Relaxed structures: Pt5Al3 with Ag on 2 of 20 Pt sites and Pb on 2 of 12 Al sites

The cell and atoms relaxed within their starting symmetry. The learned potential PET-MAD chose the sites of any additives.

The crystal (AgAl5PbPt9), relaxed in r2SCAN:
{"group": "Pm", "cell": {"a": 5.367, "b": 4.002, "c": 11.906, "beta": 97.33}, "sites": [["Ag", "1b", 0.4735, 0.5, 0.2443], ["Al", "1a", 0.2238, 0, 0.8488], ["Al", "1a", 0.2315, 0, 0.3965], ["Al", "1a", 0.6614, 0, 0.6415], ["Al", "1b", 0.5865, 0.5, 0.9717], ["Al", "1b", 0.9366, 0.5, 0.5167], ["Pb", "1a", 0.9502, 0, 0.1429], ["Pt", "1a", 0.1789, 0, 0.6155], ["Pt", "1a", 0.4268, 0, 0.0639], ["Pt", "1a", 0.715, 0, 0.418], ["Pt", "1a", 0.7514, 0, 0.8671], ["Pt", "1b", 0.0768, 0.5, 0.9682], ["Pt", "1b", 0.4358, 0.5, 0.5093], ["Pt", "1b", 0.4368, 0.5, 0.7608], ["Pt", "1b", 0.9278, 0.5, 0.724], ["Pt", "1b", 0.9871, 0.5, 0.3108]]}
